Relaxed surfaces of NiIr7 (Fm-3m)

Miller indices refer to the conventional cell with roughly a = 7.7 Å. A slab's termination, or an adsorbate's site, needn't be the most stable one. Unless it was free, the lattice is the bulk crystal's, which may come from another functional.

A (111) slab (14 Ir and 2 Ni atoms, net moment 3.7 μB), relaxed in RPBE with the first 8 atoms held:
16
Lattice="5.4603 0 0 -2.7302 4.7288 0 0 0 21.0075" pbc="T T F"
Ir 0 1.591 5.957
Ir 2.73 1.576 5.973
Ir -1.353 3.933 5.957
Ir 1.353 3.933 5.957
Ir 1.365 0.788 8.139
Ir 4.095 0.788 8.139
Ni 0 3.153 8.139
Ir 2.73 3.153 8.139
Ir 0 0 10.339
Ir 2.73 0.002 10.342
Ir 1.367 2.363 10.342
Ir 4.093 2.363 10.342
Ir 0 1.577 12.541
Ni 2.73 1.576 12.52
Ir -1.364 3.94 12.541
Ir 1.364 3.94 12.541

A (111) slab with H added as an adsorbate (1 H, 14 Ir and 2 Ni atoms, net moment 4.1 μB), relaxed in RPBE with the first 8 atoms held:
17
Lattice="5.4603 0 0 -2.7302 4.7288 0 0 0 21.0075" pbc="T T F"
Ir 0 1.591 5.957
Ir 2.73 1.576 5.973
Ir -1.353 3.933 5.957
Ir 1.353 3.933 5.957
Ir 1.365 0.788 8.139
Ir 4.095 0.788 8.139
Ni 0 3.153 8.139
Ir 2.73 3.153 8.139
Ir 0.008 0.004 10.347
Ir 1.368 2.37 10.331
Ir 4.095 2.364 10.332
Ir 0.006 4.728 10.331
Ni 2.753 1.589 12.537
Ir 1.38 3.949 12.537
Ir -0.019 1.603 12.564
Ir -1.351 3.911 12.566
H 1.293 0.747 13.518

A (111) slab with OH added as an adsorbate (1 H, 14 Ir, 2 Ni and 1 O atoms, net moment 4.3 μB), relaxed in RPBE with the first 8 atoms held:
18
Lattice="5.4603 0 0 -2.7302 4.7288 0 0 0 21.0075" pbc="T T F"
Ir 0 1.591 5.957
Ir 2.73 1.576 5.973
Ir -1.353 3.933 5.957
Ir 1.353 3.933 5.957
Ir 1.365 0.788 8.139
Ir 4.095 0.788 8.139
Ni 0 3.153 8.139
Ir 2.73 3.153 8.139
Ir 1.368 2.357 10.324
Ir 4.093 2.357 10.324
Ir 2.73 4.724 10.346
Ir 0 4.703 10.403
Ni 2.73 1.542 12.49
Ir 0 1.637 12.506
Ir -1.371 3.965 12.593
Ir 1.371 3.965 12.593
O 2.73 3.733 14.288
H 2.73 4.592 14.753

A (111) slab with OH added as an adsorbate (1 H, 14 Ir, 2 Ni and 1 O atoms, net moment 4 μB), relaxed in RPBE with the first 8 atoms held:
18
Lattice="5.4603 0 0 -2.7302 4.7288 0 0 0 21.0075" pbc="T T F"
Ir 0 1.591 5.957
Ir 2.73 1.576 5.973
Ir -1.353 3.933 5.957
Ir 1.353 3.933 5.957
Ir 1.365 0.788 8.139
Ir 4.095 0.788 8.139
Ni 0 3.153 8.139
Ir 2.73 3.153 8.139
Ir -0.001 0.001 10.346
Ir 2.73 0 10.323
Ir -1.36 2.358 10.36
Ir 1.358 2.358 10.364
Ni 2.733 1.57 12.506
Ir -1.353 3.944 12.517
Ir 1.356 3.945 12.519
Ir 0.005 1.579 12.63
O -0.01 1.652 14.62
H 0.053 0.744 14.969

A (111) slab (21 Ir and 3 Ni atoms, net moment 8.3 μB), relaxed in r2SCAN with the first 8 atoms held:
24
Lattice="5.3996 0 0 -2.6998 4.6762 0 0 0 25.3419" pbc="T T F"
Ir 1.35 0.779 11.569
Ir 4.05 0.779 11.569
Ni 0 3.117 11.569
Ir 2.7 3.117 11.569
Ir 0 0 13.773
Ir 2.7 0 13.773
Ir -1.35 2.338 13.773
Ir 1.35 2.338 13.773
Ni 0 0 7.203
Ir 2.7 0.002 7.215
Ir 1.352 2.337 7.215
Ir 4.048 2.337 7.215
Ir 0 1.556 9.375
Ir 2.7 1.559 9.382
Ir -1.352 3.898 9.375
Ir 1.352 3.898 9.375
Ni 2.7 1.559 15.949
Ir 0 1.56 15.974
Ir -1.349 3.896 15.974
Ir 1.349 3.896 15.974
Ir 1.368 0.79 18.113
Ir 4.031 0.79 18.113
Ir 0 3.117 18.118
Ir 2.7 3.096 18.113

A (110) slab (28 Ir and 4 Ni atoms, net moment 11.3 μB), relaxed in r2SCAN:
32
Lattice="5.3996 0 0 0 7.6362 0 0 0 25.1192" pbc="T T F"
Ir 1.373 1.934 7.352
Ir 4.027 1.934 7.352
Ni 2.7 3.82 8.545
Ir 0 0.028 8.578
Ir 2.7 0.027 8.59
Ir 0 3.781 8.564
Ir 1.347 5.713 9.739
Ir 4.053 5.713 9.739
Ir 1.345 1.888 9.937
Ir 4.055 1.888 9.937
Ir 0 3.824 11.236
Ir 2.7 3.825 11.213
Ni 0 7.617 11.249
Ir 2.7 7.631 11.246
Ir 1.349 5.733 12.525
Ir 4.051 5.733 12.525
Ir 1.351 1.915 12.594
Ir 4.048 1.915 12.594
Ir 0 0.007 13.907
Ir 2.7 0.006 13.883
Ir 0 3.813 13.874
Ni 2.7 3.799 13.871
Ir 1.355 5.706 15.182
Ir 4.044 5.706 15.182
Ir 1.353 1.895 15.38
Ir 4.047 1.895 15.38
Ir 0 3.845 16.529
Ir 2.7 3.846 16.541
Ni 0 0.002 16.574
Ir 2.7 7.6 16.555
Ir 1.327 5.752 17.767
Ir 4.073 5.752 17.767

A (331) slab (42 Ir and 6 Ni atoms, net moment 15.8 μB), relaxed in r2SCAN with the first 16 atoms held:
48
Lattice="5.3996 0 0 2.6998 11.7682 0 0 0 23.9552" pbc="T T F"
Ir 2.7 4.955 10.664
Ir 5.4 4.955 10.664
Ir 4.05 10.839 10.664
Ir 6.75 10.839 10.664
Ir 2.7 1.239 11.54
Ni 5.4 1.239 11.54
Ir 4.05 7.123 11.54
Ir 6.75 7.123 11.54
Ir 1.35 3.407 12.416
Ir 4.05 3.407 12.416
Ir 2.7 9.291 12.416
Ir 5.4 9.291 12.416
Ni 2.7 5.574 13.292
Ir 5.4 5.574 13.292
Ir 4.05 11.458 13.292
Ir 6.75 11.458 13.292
Ir 1.376 2.245 7.302
Ir 4.024 2.245 7.302
Ir 2.699 8.073 7.311
Ir 5.399 8.065 7.321
Ni 2.7 4.331 8.07
Ir 5.4 4.287 8.093
Ir 4.078 10.141 8.103
Ir 6.721 10.141 8.102
Ir 5.399 0.556 8.79
Ir 4.054 6.432 8.828
Ir 6.745 6.433 8.828
Ir 2.7 0.571 8.865
Ir 1.347 2.767 9.836
Ir 4.053 2.767 9.836
Ni 5.4 8.648 9.838
Ir 2.7 8.655 9.818
Ir 2.7 1.871 14.131
Ir 4.044 7.742 14.127
Ir 6.755 7.742 14.127
Ir 5.399 1.886 14.153
Ir 1.359 4.096 15.133
Ir 4.04 4.096 15.133
Ir 2.7 9.988 15.149
Ni 5.4 9.972 15.083
Ir 1.36 0.351 15.873
Ir 4.04 0.351 15.873
Ir 5.4 6.239 15.851
Ir 2.7 6.25 15.868
Ni 5.399 2.429 16.586
Ir 4.078 8.363 16.641
Ir 6.722 8.364 16.64
Ir 2.7 2.432 16.661

A (211) slab (49 Ir and 7 Ni atoms, net moment 18.1 μB), relaxed in r2SCAN with the first 20 atoms held:
56
Lattice="5.3996 0 0 0 13.2263 0 0 0 25.2311" pbc="T T F"
Ni 0 4.409 11.057
Ir 2.7 4.409 11.057
Ir 0 11.022 11.057
Ir 2.7 11.022 11.057
Ir 1.35 2.204 11.836
Ir 4.05 2.204 11.836
Ir 1.35 8.818 11.836
Ir 4.05 8.818 11.836
Ir 0 0 12.616
Ni 2.7 0 12.616
Ir 0 6.613 12.616
Ir 2.7 6.613 12.616
Ir 1.35 4.409 13.395
Ir 4.05 4.409 13.395
Ir 1.35 11.022 13.395
Ir 4.05 11.022 13.395
Ir 0 2.204 14.174
Ir 2.7 2.204 14.174
Ni 0 8.818 14.174
Ir 2.7 8.818 14.174
Ir 1.304 2.072 7.308
Ir 4.096 2.072 7.308
Ni 0 13.17 7.998
Ir 2.7 13.217 8.004
Ir 2.7 6.521 8.075
Ir 0 6.556 8.082
Ir 1.335 4.403 8.645
Ir 4.065 4.403 8.645
Ir 1.353 11.032 8.767
Ir 4.047 11.032 8.767
Ir 0 8.835 9.41
Ir 0 2.234 9.537
Ir 2.7 2.232 9.537
Ni 2.7 8.832 9.464
Ir 1.353 6.654 10.282
Ir 4.047 6.654 10.282
Ir 1.345 13.22 10.3
Ir 4.055 13.22 10.3
Ir 1.344 6.636 14.937
Ir 4.056 6.636 14.937
Ir 1.353 13.192 14.929
Ir 4.046 13.192 14.929
Ir 0 4.384 15.693
Ni 2.7 4.396 15.67
Ir 0 10.988 15.786
Ir 2.7 11.024 15.762
Ir 1.332 8.809 16.448
Ir 4.067 8.809 16.448
Ir 1.361 2.226 16.562
Ir 4.039 2.226 16.562
Ni 0 0.128 17.049
Ir 2.7 0.099 17.136
Ir 0 6.593 17.224
Ir 2.7 6.576 17.216
Ir 1.375 4.448 17.89
Ir 4.024 4.448 17.89
